Relaxed structures from a DFT study of these cases:
- MoOF4 adsorbed on a full inhibitor layer of acetic acid (bound by AcOH + OH* → C2H3O2* + H2O; 3.4 per nm²) on amorphous SiO2 with 4.1 OH per nm²
- the reaction [C2H3O2]* + MoOF4 → F* + [C2H3O2]MoOF3 at a full inhibitor layer of acetic acid (bound by AcOH + OH* → C2H3O2* + H2O; 3.4 per nm²) on amorphous SiO2 with 4.1 OH per nm²
- the reaction MoOF4 → MoOF3* + F* at a full inhibitor layer of acetic acid (bound by AcOH + OH* → C2H3O2* + H2O; 3.4 per nm²) on amorphous SiO2 with 4.1 OH per nm²
- the reaction O-H* + MoOF4 → O-MoOF3* + HF at a full inhibitor layer of acetic acid (bound by AcOH + OH* → C2H3O2* + H2O; 3.4 per nm²) on amorphous SiO2 with 4.1 OH per nm²
- MoOF4 adsorbed on a full inhibitor layer of acetic acid (bound by AcOH + OH* → C2H3O2* + H2O; 3.4 per nm²), less one molecule per cell, on amorphous SiO2 with 4.1 OH per nm²
- the reaction [C2H3O2]* + MoOF4 → F* + [C2H3O2]MoOF3 at a full inhibitor layer of acetic acid (bound by AcOH + OH* → C2H3O2* + H2O; 3.4 per nm²), less one molecule per cell, on amorphous SiO2 with 4.1 OH per nm²
- the reaction O-H* + MoOF4 → O-MoOF3* + HF at a full inhibitor layer of acetic acid (bound by AcOH + OH* → C2H3O2* + H2O; 3.4 per nm²), less one molecule per cell, on amorphous SiO2 with 4.1 OH per nm²
- the reaction MoOF4 → MoOF3* + F* at a full inhibitor layer of acetic acid (bound by AcOH + OH* → C2H3O2* + H2O; 3.4 per nm²), less one molecule per cell, on amorphous SiO2 with 4.1 OH per nm²

They can include metastable forms and reference structures, such as a clean host or a free molecule. Learned potentials proposed many of the starting structures, and made any amorphous part.

A slab (C10F4H22MoO66Si29), relaxed in r2SCAN+rVV10 with the first 34 atoms held:
132
Lattice="12.0481 0 0 -0.1842 12.0409 0 0 0 27.5" pbc="T T F"
H 6.495 8.504 6
H 1.397 2.37 6.221
H 5.891 4.253 6.189
H 11.44 11.547 6.235
O 0.269 11.591 6.618
O 0.771 2.226 6.933
O 8.161 3.645 7.092
H 10.633 4.226 7.212
Si 6.606 3.958 7.436
Si 6.571 8.685 7.449
Si 0.771 0.764 7.654
O 7.192 10.182 7.743
H 2.94 4.14 7.884
Si 9.444 3.98 8.027
O 5.941 2.668 8.148
O 7.549 7.546 8.092
O 5.076 8.57 8.086
O 2.237 0.405 8.21
O 6.488 5.182 8.481
O 9.145 0.083 8.704
O 11.695 0.874 8.784
O 9.067 5.368 8.81
O 3.884 10.753 8.875
O 9.703 2.679 8.951
Si 7.654 6.183 8.968
Si 7.948 10.878 9
Si 3.326 0.06 9.347
Si 10.2 1.178 9.301
Si 4.285 9.267 9.312
O 8.806 9.659 9.647
O 2.968 8.441 9.835
O 6.863 11.426 10.101
O 5.329 9.28 10.562
O 2.308 11.819 10.685
Si 2.949 4.303 9.351
O 4.456 1.175 9.647
Si 5.325 2.532 9.643
O 2.852 5.885 9.592
O 4.343 3.765 9.974
O 1.754 3.559 10.16
O 7.22 6.504 10.473
O 6.513 2.629 10.741
Si 2.815 7.068 10.663
O 10.363 1.128 10.91
Si 9.211 9.42 11.232
O 11.627 3.398 11.548
O 1.438 6.982 11.519
O 4.142 7.051 11.614
Si 1.198 3.363 11.676
O 8.961 7.896 11.739
O 10.706 9.851 11.653
Si 7.141 11.476 11.707
O 8.973 3.179 11.797
Si 10.41 2.406 11.923
Si 7.601 7.033 11.93
Si 4.995 8.417 11.915
O 7.951 0.873 12.036
Si 7.537 2.43 11.964
Si 2.001 0.291 12.144
O 8.208 10.347 12.08
O 1.719 1.904 12.2
O 0.508 11.461 12.51
O 1.631 4.65 12.62
O 6.406 7.951 12.552
O 4.039 9.338 12.798
O 5.94 11.283 12.768
O 7.736 5.717 12.858
Si 1.109 6.189 12.911
Si 11.377 10.482 13.002
O 3.051 11.912 13.109
O 11.577 6.111 13.33
O 10.748 1.876 13.409
O 6.86 2.764 13.4
H 5.017 5.628 13.547
Si 3.475 10.497 13.772
O 11.867 9.209 13.921
O 10.282 11.334 13.859
O 1.689 7.225 14.055
H 4.984 4.092 14.391
Si 8.119 5.389 14.383
O 2.196 9.863 14.431
Si 5.975 11.365 14.41
Si 10.218 0.777 14.462
C 4.761 5.156 14.497
O 8.729 3.897 14.59
Si 1.184 8.668 14.63
H 3.706 5.283 14.72
O 8.696 1.174 14.806
Si 7.304 1.997 14.792
Si 10.909 6.018 14.794
O 9.347 6.376 14.751
O 6.185 0.836 14.9
O 7.185 10.404 14.947
O 4.582 10.747 14.912
O 0.998 0.396 15.241
O 6.934 5.727 15.432
H 9.155 3.748 15.472
O 11.168 4.545 15.502
O 1.35 4.732 15.465
C 5.569 5.724 15.614
O 10.962 0.834 15.937
O 11.453 7.057 15.924
H 8.397 8.376 15.91
C 0.366 4.285 15.998
C 0.191 0.413 16.137
O 6.925 2.822 16.182
F 1.177 8.646 16.216
C 7.463 10.249 16.287
H 6.759 8.271 16.52
O 5.139 6.157 16.643
C 7.7 8.818 16.625
O 7.473 11.176 17.047
O 8.915 3.284 17.113
F 10.78 9.351 17.064
C 7.706 3.205 17.208
H 11.511 2.851 17.296
C 0.337 3.496 17.256
H 1.273 2.957 17.373
C 0.45 0.005 17.549
H 8.048 8.729 17.649
H 1.224 11.539 17.614
Mo 11.015 7.615 17.664
F 10.171 5.97 17.831
H 11.507 11.407 17.902
H 0.246 4.213 18.078
H 0.458 0.89 18.187
H 6.276 4.4 18.192
C 6.923 3.55 18.424
O 0.376 7.478 18.52
H 6.278 2.714 18.695
F 9.83 8.098 19.009
H 7.594 3.804 19.238

A slab (C10F4H22MoO66Si29), relaxed in r2SCAN+rVV10 with the first 34 atoms held:
132
Lattice="12.0481 0 0 -0.1842 12.0409 0 0 0 27.5" pbc="T T F"
H 6.495 8.504 6
H 1.397 2.37 6.221
H 5.891 4.253 6.189
H 11.44 11.547 6.235
O 0.269 11.591 6.618
O 0.771 2.226 6.933
O 8.161 3.645 7.092
H 10.633 4.226 7.212
Si 6.606 3.958 7.436
Si 6.571 8.685 7.449
Si 0.771 0.764 7.654
O 7.192 10.182 7.743
H 2.94 4.14 7.884
Si 9.444 3.98 8.027
O 5.941 2.668 8.148
O 7.549 7.546 8.092
O 5.076 8.57 8.086
O 2.237 0.405 8.21
O 6.488 5.182 8.481
O 9.145 0.083 8.704
O 11.695 0.874 8.784
O 9.067 5.368 8.81
O 3.884 10.753 8.875
O 9.703 2.679 8.951
Si 7.654 6.183 8.968
Si 7.948 10.878 9
Si 3.326 0.06 9.347
Si 10.2 1.178 9.301
Si 4.285 9.267 9.312
O 8.806 9.659 9.647
O 2.968 8.441 9.835
O 6.863 11.426 10.101
O 5.329 9.28 10.562
O 2.308 11.819 10.685
Si 2.944 4.301 9.352
O 4.455 1.176 9.648
Si 5.323 2.535 9.643
O 2.832 5.882 9.6
O 4.342 3.769 9.971
O 1.753 3.547 10.157
O 7.244 6.484 10.488
O 6.511 2.635 10.741
Si 2.814 7.069 10.668
O 10.363 1.131 10.91
Si 9.218 9.425 11.226
O 1.449 6.993 11.546
O 11.634 3.397 11.562
O 4.152 7.044 11.604
O 10.717 9.863 11.619
Si 1.206 3.361 11.678
O 8.975 7.904 11.738
Si 7.144 11.473 11.705
O 8.974 3.18 11.796
Si 10.411 2.407 11.926
Si 7.622 7.037 11.94
Si 5.001 8.411 11.909
O 7.945 0.874 12.033
Si 7.537 2.432 11.962
Si 2.008 0.291 12.146
O 8.217 10.351 12.078
O 1.731 1.904 12.206
O 6.414 7.952 12.546
O 0.513 11.465 12.509
O 1.654 4.65 12.612
O 4.036 9.32 12.796
O 5.945 11.266 12.767
O 7.794 5.759 12.912
Si 1.127 6.183 12.93
Si 11.376 10.483 12.976
O 3.057 11.9 13.107
O 10.741 1.868 13.411
O 6.857 2.762 13.4
O 11.6 6.072 13.366
H 4.879 6.013 13.814
Si 3.475 10.483 13.768
O 10.273 11.324 13.83
O 11.86 9.2 13.883
H 5.189 4.311 14.077
O 1.685 7.226 14.084
Si 10.201 0.759 14.447
Si 8.17 5.405 14.433
O 2.195 9.857 14.436
Si 5.973 11.351 14.407
O 8.753 3.9 14.587
C 4.814 5.217 14.558
Si 1.163 8.678 14.624
O 8.679 1.158 14.785
Si 7.286 1.976 14.783
Si 10.974 5.928 14.844
O 6.16 0.825 14.892
H 3.783 5.079 14.871
O 9.42 6.348 14.859
O 4.584 10.722 14.909
O 7.187 10.42 14.973
O 0.986 0.438 15.214
O 1.405 4.657 15.427
H 9.147 3.707 15.478
O 11.23 4.426 15.493
O 6.993 5.749 15.491
C 5.651 5.564 15.742
O 10.938 0.785 15.925
C 0.439 4.166 15.958
O 11.571 6.902 16.01
H 8.074 8.273 16.042
C 0.176 0.388 16.106
O 6.944 2.8 16.179
F 1.066 8.718 16.205
C 7.415 10.272 16.33
H 6.422 8.434 16.598
C 7.432 8.836 16.719
O 5.259 5.719 16.861
F 10.501 9.113 16.978
O 8.95 3.224 17.091
O 7.55 11.218 17.053
H 1.334 2.671 17.159
C 7.749 3.095 17.219
C 0.462 3.322 17.181
H 11.579 2.78 17.309
C 0.247 11.927 17.487
H 11.798 10.96 17.587
H 1.315 11.804 17.648
Mo 10.981 7.47 17.693
H 7.746 8.723 17.751
H 0.577 4.003 18.029
F 10.531 5.695 18
H 12.036 0.55 18.228
H 6.278 4.077 18.358
C 7.001 3.269 18.49
O 0.288 7.708 18.61
H 6.44 2.358 18.705
F 9.594 7.783 18.882
H 7.688 3.5 19.297

A slab (C10H22O65Si29), relaxed in r2SCAN+rVV10 with the first 34 atoms held:
126
Lattice="12.0481 0 0 -0.1842 12.0409 0 0 0 27.5" pbc="T T F"
H 6.495 8.504 6
H 1.397 2.37 6.221
H 5.891 4.253 6.189
H 11.44 11.547 6.235
O 0.269 11.591 6.618
O 0.771 2.226 6.933
O 8.161 3.645 7.092
H 10.633 4.226 7.212
Si 6.606 3.958 7.436
Si 6.571 8.685 7.449
Si 0.771 0.764 7.654
O 7.192 10.182 7.743
H 2.94 4.14 7.884
Si 9.444 3.98 8.027
O 5.941 2.668 8.148
O 7.549 7.546 8.092
O 5.076 8.57 8.086
O 2.237 0.405 8.21
O 6.488 5.182 8.481
O 9.145 0.083 8.704
O 11.695 0.874 8.784
O 9.067 5.368 8.81
O 3.884 10.753 8.875
O 9.703 2.679 8.951
Si 7.654 6.183 8.968
Si 7.948 10.878 9
Si 3.326 0.06 9.347
Si 10.2 1.178 9.301
Si 4.285 9.267 9.312
O 8.806 9.659 9.647
O 2.968 8.441 9.835
O 6.863 11.426 10.101
O 5.329 9.28 10.562
O 2.308 11.819 10.685
Si 3.003 4.295 9.33
O 2.995 5.89 9.476
O 4.472 1.164 9.658
Si 5.353 2.52 9.656
O 4.376 3.75 9.988
O 1.796 3.567 10.132
O 7.306 6.457 10.519
Si 2.842 7.025 10.585
O 6.543 2.643 10.762
O 10.337 1.104 10.908
Si 9.199 9.472 11.215
O 1.409 6.79 11.309
O 10.687 9.988 11.486
O 11.745 3.28 11.571
O 4.134 7.038 11.583
Si 1.319 3.308 11.663
O 9.004 7.961 11.737
Si 7.107 11.483 11.712
O 9.049 3.177 11.764
Si 10.465 2.371 11.924
Si 4.971 8.404 11.922
Si 7.602 2.463 11.966
Si 7.664 7.077 11.96
Si 1.998 0.286 12.135
O 7.907 0.881 12.073
O 8.193 10.374 12.09
O 1.97 1.918 12.213
O 0.305 11.815 12.294
O 6.408 7.958 12.522
O 1.758 4.571 12.605
O 5.878 11.261 12.746
Si 1.219 6.101 12.781
Si 11.423 10.611 12.781
O 4.005 9.242 12.904
O 7.964 5.92 13.035
O 2.756 11.591 13.224
O 10.739 1.829 13.42
O 7.053 2.862 13.445
O 11.751 6.071 13.386
O 0.24 9.376 13.355
O 1.958 7.221 13.713
O 10.342 11.251 13.84
Si 3.351 10.283 13.969
H 5.597 4.846 14.067
Si 10.231 0.697 14.437
H 5.068 6.494 14.357
Si 1.152 8.487 14.357
Si 5.89 11.375 14.384
Si 8.538 5.718 14.53
O 9.185 4.245 14.617
O 6.13 0.876 14.806
O 8.701 1.071 14.791
Si 7.334 1.94 14.761
C 5.186 5.514 14.826
Si 11.279 6.518 14.886
O 9.699 6.824 14.85
O 2.278 9.499 14.906
O 7.161 10.476 14.93
O 4.528 10.756 14.957
O 0.973 0.27 15.222
H 4.217 5.158 15.168
O 0.079 7.819 15.39
H 9.392 3.91 15.518
O 1.565 4.916 15.481
O 7.409 5.999 15.673
H 9.447 9.593 15.713
O 10.951 0.755 15.929
O 11.476 5.319 16.015
C 6.12 5.641 15.985
C 0.187 0.368 16.13
O 7.162 2.83 16.123
C 0.608 4.674 16.176
C 7.605 10.537 16.22
H 8.249 8.529 16.416
C 8.675 9.533 16.483
O 7.155 11.321 17.016
O 9.157 3.2 17.077
O 5.823 5.507 17.138
C 7.974 2.966 17.199
H 11.72 3.049 17.165
H 1.472 3.086 17.286
C 0.558 3.675 17.28
H 9.093 9.688 17.474
C 0.473 0.06 17.562
H 1.361 12.028 17.721
H 11.874 11.139 17.799
H 0.021 0.803 18.218
H 0.447 4.202 18.23
H 6.811 1.823 18.528
C 7.244 2.825 18.483
H 6.424 3.546 18.49
H 7.915 2.994 19.32

A slab (C10F4H22MoO66Si29), relaxed in r2SCAN+rVV10 with the first 34 atoms held:
132
Lattice="12.0481 0 0 -0.1842 12.0409 0 0 0 27.5" pbc="T T F"
H 6.495 8.504 6
H 1.397 2.37 6.221
H 5.891 4.253 6.189
H 11.44 11.547 6.235
O 0.269 11.591 6.618
O 0.771 2.226 6.933
O 8.161 3.645 7.092
H 10.633 4.226 7.212
Si 6.606 3.958 7.436
Si 6.571 8.685 7.449
Si 0.771 0.764 7.654
O 7.192 10.182 7.743
H 2.94 4.14 7.884
Si 9.444 3.98 8.027
O 5.941 2.668 8.148
O 7.549 7.546 8.092
O 5.076 8.57 8.086
O 2.237 0.405 8.21
O 6.488 5.182 8.481
O 9.145 0.083 8.704
O 11.695 0.874 8.784
O 9.067 5.368 8.81
O 3.884 10.753 8.875
O 9.703 2.679 8.951
Si 7.654 6.183 8.968
Si 7.948 10.878 9
Si 3.326 0.06 9.347
Si 10.2 1.178 9.301
Si 4.285 9.267 9.312
O 8.806 9.659 9.647
O 2.968 8.441 9.835
O 6.863 11.426 10.101
O 5.329 9.28 10.562
O 2.308 11.819 10.685
Si 3.004 4.305 9.328
O 3.003 5.897 9.477
O 4.471 1.164 9.661
Si 5.351 2.52 9.655
O 4.37 3.747 9.988
O 1.789 3.591 10.13
O 7.305 6.463 10.514
Si 2.849 7.028 10.593
O 6.535 2.643 10.767
O 10.333 1.104 10.908
Si 9.207 9.479 11.213
O 1.416 6.784 11.319
O 10.692 10.007 11.483
O 11.736 3.287 11.556
O 4.137 7.042 11.591
Si 1.308 3.32 11.655
O 9.015 7.967 11.731
Si 7.113 11.481 11.711
O 9.041 3.181 11.765
Si 10.458 2.378 11.916
Si 7.665 7.092 11.947
Si 4.973 8.407 11.933
Si 7.595 2.465 11.97
Si 2.005 0.296 12.134
O 7.902 0.883 12.079
O 8.211 10.385 12.092
O 1.971 1.931 12.2
O 0.314 11.827 12.308
O 6.423 7.978 12.511
O 1.738 4.568 12.625
O 5.892 11.24 12.749
Si 1.216 6.109 12.794
Si 11.427 10.623 12.781
O 3.984 9.273 12.871
O 7.989 5.921 13.004
O 2.766 11.623 13.236
O 0.238 9.382 13.35
O 10.738 1.849 13.414
O 11.743 6.086 13.399
O 7.056 2.86 13.453
O 1.951 7.229 13.728
O 10.369 11.271 13.861
H 4.291 2.645 14.004
Si 3.358 10.294 13.961
Si 10.254 0.722 14.446
Si 1.155 8.505 14.359
Si 5.911 11.344 14.387
Si 8.552 5.732 14.49
H 2.69 2.956 14.684
O 9.155 4.259 14.677
O 6.166 0.847 14.799
O 8.728 1.093 14.825
Si 7.346 1.936 14.763
O 9.686 6.845 14.849
C 3.744 2.808 14.93
O 4.745 5.003 14.924
Si 11.272 6.553 14.893
O 2.268 9.533 14.9
O 7.177 10.448 14.943
F 4.912 7.392 14.989
O 4.533 10.761 14.955
O 1.065 0.622 15.197
O 0.073 7.849 15.394
O 1.504 4.94 15.461
F 7.357 6.014 15.507
H 3.832 1.948 15.591
C 4.211 4.035 15.596
H 9.321 3.953 15.601
H 9.441 9.573 15.777
O 10.999 0.798 15.925
C 0.271 0.551 16.103
O 7.128 2.823 16.123
O 11.446 5.375 16.052
C 0.577 4.741 16.212
C 7.59 10.515 16.244
Mo 4.911 6.321 16.514
H 8.222 8.52 16.476
C 8.658 9.519 16.535
O 4.105 4.263 16.827
O 7.12 11.305 17.023
O 9.067 3.277 17.145
O 3.442 6.741 17.15
C 7.908 2.929 17.225
F 5.904 7.771 17.158
H 1.488 3.219 17.379
H 11.728 3.204 17.368
C 0.582 3.818 17.381
C 0.594 0.17 17.51
H 9.058 9.685 17.531
H 1.669 0.167 17.66
F 6.041 5.452 17.727
H 0.019 11.205 17.687
H 0.095 0.834 18.214
H 0.545 4.416 18.294
H 6.988 1.503 18.446
C 7.192 2.577 18.475
H 6.235 3.097 18.5
H 7.796 2.825 19.342

A slab (C8FH19O63Si29), relaxed in r2SCAN+rVV10 with the first 34 atoms held:
120
Lattice="12.0481 0 0 -0.1842 12.0409 0 0 0 27.5" pbc="T T F"
H 6.495 8.504 6
H 1.397 2.37 6.221
H 5.891 4.253 6.189
H 11.44 11.547 6.235
O 0.269 11.591 6.618
O 0.771 2.226 6.933
O 8.161 3.645 7.092
H 10.633 4.226 7.212
Si 6.606 3.958 7.436
Si 6.571 8.685 7.449
Si 0.771 0.764 7.654
O 7.192 10.182 7.743
H 2.94 4.14 7.884
Si 9.444 3.98 8.027
O 5.941 2.668 8.148
O 7.549 7.546 8.092
O 5.076 8.57 8.086
O 2.237 0.405 8.21
O 6.488 5.182 8.481
O 9.145 0.083 8.704
O 11.695 0.874 8.784
O 9.067 5.368 8.81
O 3.884 10.753 8.875
O 9.703 2.679 8.951
Si 7.654 6.183 8.968
Si 7.948 10.878 9
Si 3.326 0.06 9.347
Si 10.2 1.178 9.301
Si 4.285 9.267 9.312
O 8.806 9.659 9.647
O 2.968 8.441 9.835
O 6.863 11.426 10.101
O 5.329 9.28 10.562
O 2.308 11.819 10.685
Si 3.001 4.297 9.328
O 2.991 5.891 9.477
O 4.472 1.164 9.66
Si 5.351 2.521 9.656
O 4.372 3.75 9.986
O 1.793 3.57 10.131
O 7.311 6.456 10.52
Si 2.842 7.026 10.586
O 6.542 2.648 10.761
O 10.337 1.104 10.908
Si 9.2 9.477 11.215
O 1.409 6.792 11.312
O 10.689 9.993 11.483
O 11.744 3.282 11.57
O 4.133 7.039 11.583
Si 1.318 3.311 11.662
O 9.007 7.968 11.738
Si 7.109 11.49 11.71
O 9.05 3.182 11.762
Si 10.464 2.374 11.92
Si 4.974 8.4 11.925
Si 7.6 2.472 11.964
Si 7.668 7.079 11.959
Si 2.001 0.289 12.134
O 7.905 0.889 12.071
O 8.196 10.382 12.091
O 1.968 1.92 12.212
O 0.31 11.814 12.302
O 6.413 7.955 12.521
O 1.754 4.572 12.607
O 5.88 11.27 12.746
Si 1.224 6.103 12.784
Si 11.424 10.612 12.78
O 4.009 9.25 12.9
O 7.995 5.925 13.03
O 2.762 11.599 13.225
O 10.738 1.83 13.416
O 7.062 2.875 13.447
O 11.759 6.069 13.404
O 0.231 9.373 13.363
O 1.958 7.226 13.716
O 10.343 11.251 13.841
Si 3.355 10.287 13.963
Si 10.229 0.699 14.43
Si 1.156 8.492 14.359
Si 5.886 11.388 14.381
Si 8.576 5.701 14.509
O 9.219 4.232 14.619
O 6.127 0.887 14.809
O 8.699 1.07 14.789
Si 7.334 1.948 14.753
Si 11.298 6.52 14.904
O 9.714 6.816 14.874
O 2.278 9.51 14.903
O 7.161 10.495 14.935
O 4.529 10.763 14.957
O 0.977 0.289 15.229
O 0.094 7.824 15.405
H 9.42 3.908 15.525
O 1.57 4.897 15.495
F 7.417 5.925 15.561
H 9.462 9.633 15.697
O 10.946 0.756 15.926
O 11.488 5.326 16.041
C 0.181 0.373 16.129
O 7.196 2.814 16.137
C 0.612 4.661 16.187
C 7.613 10.55 16.216
H 8.27 8.544 16.362
C 8.688 9.547 16.461
O 7.169 11.324 17.026
O 9.188 3.194 17.09
C 8.02 2.884 17.198
H 11.697 3.044 17.168
H 1.449 3.038 17.266
C 0.55 3.648 17.28
H 9.102 9.68 17.457
C 0.46 0.047 17.561
H 1.348 12.039 17.728
H -0.162 11.109 17.773
H 12.031 0.766 18.225
H 0.463 4.164 18.238
H 7.076 1.493 18.448
C 7.34 2.554 18.479
H 6.41 3.116 18.557
H 7.993 2.758 19.322

A slab (C8F4H20MoO65Si29), relaxed in r2SCAN+rVV10 with the first 34 atoms held:
127
Lattice="12.0481 0 0 -0.1842 12.0409 0 0 0 27.5" pbc="T T F"
H 6.495 8.504 6
H 1.397 2.37 6.221
H 5.891 4.253 6.189
H 11.44 11.547 6.235
O 0.269 11.591 6.618
O 0.771 2.226 6.933
O 8.161 3.645 7.092
H 10.633 4.226 7.212
Si 6.606 3.958 7.436
Si 6.571 8.685 7.449
Si 0.771 0.764 7.654
O 7.192 10.182 7.743
H 2.94 4.14 7.884
Si 9.444 3.98 8.027
O 5.941 2.668 8.148
O 7.549 7.546 8.092
O 5.076 8.57 8.086
O 2.237 0.405 8.21
O 6.488 5.182 8.481
O 9.145 0.083 8.704
O 11.695 0.874 8.784
O 9.067 5.368 8.81
O 3.884 10.753 8.875
O 9.703 2.679 8.951
Si 7.654 6.183 8.968
Si 7.948 10.878 9
Si 3.326 0.06 9.347
Si 10.2 1.178 9.301
Si 4.285 9.267 9.312
O 8.806 9.659 9.647
O 2.968 8.441 9.835
O 6.863 11.426 10.101
O 5.329 9.28 10.562
O 2.308 11.819 10.685
Si 2.995 4.3 9.329
O 2.988 5.895 9.468
O 4.471 1.167 9.662
Si 5.348 2.526 9.653
O 4.368 3.754 9.984
O 1.793 3.581 10.146
O 7.317 6.458 10.521
Si 2.843 7.024 10.585
O 6.541 2.675 10.751
O 10.339 1.107 10.908
Si 9.204 9.488 11.22
O 1.417 6.781 11.321
O 10.685 10.021 11.504
O 11.751 3.28 11.582
O 4.143 7.031 11.575
Si 1.324 3.311 11.678
O 9.011 7.976 11.743
Si 7.105 11.493 11.711
O 9.051 3.185 11.766
Si 10.465 2.374 11.925
Si 4.979 8.396 11.918
O 7.885 0.901 12.045
Si 7.596 2.484 11.954
Si 7.676 7.081 11.96
Si 2.018 0.287 12.138
O 8.201 10.395 12.095
O 1.984 1.919 12.218
O 0.331 11.815 12.343
O 6.417 7.958 12.519
O 1.765 4.567 12.633
Si 1.226 6.1 12.797
Si 11.433 10.614 12.809
O 5.886 11.259 12.754
O 4.015 9.227 12.906
O 7.973 5.923 13.037
O 2.8 11.591 13.207
O 10.736 1.823 13.415
O 7.034 2.888 13.431
O 11.763 6.053 13.413
O 0.235 9.358 13.357
O 1.963 7.221 13.728
O 10.39 11.264 13.899
Si 3.367 10.275 13.961
H 5.571 4.897 14.063
Si 10.205 0.709 14.44
H 5.09 6.555 14.374
Si 1.15 8.488 14.373
Si 5.887 11.387 14.392
Si 8.544 5.721 14.532
O 9.193 4.241 14.609
O 8.644 1.046 14.689
Si 7.301 1.939 14.728
O 6.078 0.9 14.789
C 5.18 5.567 14.831
Si 11.284 6.511 14.909
O 9.703 6.819 14.854
O 2.277 9.516 14.896
O 7.154 10.509 14.969
O 4.535 10.745 14.961
F 1.247 0.256 15.127
H 4.202 5.237 15.172
O 0.091 7.807 15.402
H 9.521 3.935 15.469
O 1.613 5.054 15.723
O 7.418 5.976 15.681
H 9.429 9.55 15.772
O 10.87 0.875 15.936
C 6.117 5.659 15.99
O 7.196 2.807 16.121
O 11.473 5.366 16.089
C 7.661 10.632 16.234
H 10.368 1.51 16.488
C 0.685 5.013 16.49
H 8.157 8.588 16.496
C 8.651 9.561 16.536
F 11.874 10.516 16.488
Mo 0.808 0.093 16.928
O 9.242 2.806 17.033
O 7.325 11.523 16.972
F 1.051 1.927 17.057
O 5.816 5.53 17.142
C 8.03 2.827 17.175
H 9.087 9.724 17.517
O 2.049 11.603 17.586
C 0.735 4.657 17.934
H 11.969 3.98 18.187
H 1.697 4.219 18.179
F 11.749 0.195 18.406
H 6.661 3.783 18.45
C 7.321 2.913 18.471
H 0.588 5.576 18.506
H 6.69 2.027 18.574
H 8.031 2.976 19.289

A slab (C8F4H20MoO65Si29), relaxed in r2SCAN+rVV10 with the first 34 atoms held:
127
Lattice="12.0481 0 0 -0.1842 12.0409 0 0 0 27.5" pbc="T T F"
H 6.495 8.504 6
H 1.397 2.37 6.221
H 5.891 4.253 6.189
H 11.44 11.547 6.235
O 0.269 11.591 6.618
O 0.771 2.226 6.933
O 8.161 3.645 7.092
H 10.633 4.226 7.212
Si 6.606 3.958 7.436
Si 6.571 8.685 7.449
Si 0.771 0.764 7.654
O 7.192 10.182 7.743
H 2.94 4.14 7.884
Si 9.444 3.98 8.027
O 5.941 2.668 8.148
O 7.549 7.546 8.092
O 5.076 8.57 8.086
O 2.237 0.405 8.21
O 6.488 5.182 8.481
O 9.145 0.083 8.704
O 11.695 0.874 8.784
O 9.067 5.368 8.81
O 3.884 10.753 8.875
O 9.703 2.679 8.951
Si 7.654 6.183 8.968
Si 7.948 10.878 9
Si 3.326 0.06 9.347
Si 10.2 1.178 9.301
Si 4.285 9.267 9.312
O 8.806 9.659 9.647
O 2.968 8.441 9.835
O 6.863 11.426 10.101
O 5.329 9.28 10.562
O 2.308 11.819 10.685
Si 2.997 4.3 9.33
O 2.99 5.894 9.471
O 4.471 1.167 9.663
Si 5.351 2.526 9.656
O 4.369 3.754 9.985
O 1.796 3.584 10.151
O 7.307 6.465 10.513
Si 2.844 7.025 10.585
O 6.539 2.677 10.761
O 10.339 1.104 10.908
Si 9.2 9.494 11.22
O 1.413 6.783 11.315
O 10.682 10.022 11.508
O 11.75 3.276 11.583
O 4.138 7.033 11.58
Si 1.322 3.308 11.68
O 9.012 7.978 11.737
Si 7.098 11.497 11.713
O 9.054 3.186 11.766
Si 10.464 2.369 11.925
Si 7.678 7.085 11.946
Si 4.98 8.398 11.925
O 7.888 0.903 12.046
Si 7.598 2.486 11.964
Si 2.015 0.283 12.139
O 8.192 10.394 12.095
O 1.983 1.917 12.221
O 0.325 11.816 12.334
O 6.417 7.945 12.519
O 1.752 4.568 12.64
O 5.873 11.278 12.75
Si 1.213 6.102 12.786
Si 11.431 10.616 12.811
O 4.014 9.23 12.908
O 7.991 5.905 12.995
O 2.786 11.583 13.212
O 10.732 1.825 13.419
O 7.057 2.898 13.447
O 11.748 6.057 13.403
O 0.23 9.358 13.361
O 1.947 7.212 13.732
H 5.344 5.3 13.772
O 10.39 11.265 13.902
Si 3.368 10.272 13.971
Si 10.202 0.708 14.446
Si 1.146 8.488 14.376
Si 5.881 11.398 14.392
Si 8.523 5.712 14.502
O 8.643 1.037 14.694
Si 7.311 1.942 14.744
O 9.176 4.236 14.661
H 4.052 6.078 14.735
O 6.079 0.913 14.794
C 5.022 5.591 14.775
O 9.681 6.808 14.846
Si 11.267 6.523 14.894
O 2.275 9.507 14.902
O 7.159 10.518 14.932
O 4.525 10.769 14.965
F 1.176 0.161 15.114
H 9.83 4.127 15.364
H 4.958 4.672 15.361
C 6.034 6.501 15.384
O 0.078 7.805 15.403
O 7.281 5.908 15.533
H 9.394 9.527 15.734
O 5.849 7.614 15.777
O 10.854 0.894 15.944
O 1.592 5.09 15.857
O 7.187 2.819 16.135
O 11.42 5.342 16.051
C 7.617 10.588 16.22
H 10.28 1.473 16.499
C 0.608 4.991 16.539
H 8.116 8.565 16.461
C 8.624 9.531 16.504
F 11.79 10.526 16.59
Mo 0.775 0.1 16.931
F 1.113 1.925 16.96
O 7.224 11.429 16.987
O 9.197 2.664 17.142
C 8.03 3.007 17.154
H 9.064 9.689 17.484
O 2.008 11.584 17.585
H 7.043 4.694 17.946
C 0.534 4.554 17.96
H 11.783 3.825 18.091
C 7.383 3.716 18.292
H 1.485 4.14 18.275
F 11.759 0.327 18.425
H 6.5 3.16 18.609
H 0.283 5.427 18.567
H 8.082 3.826 19.115
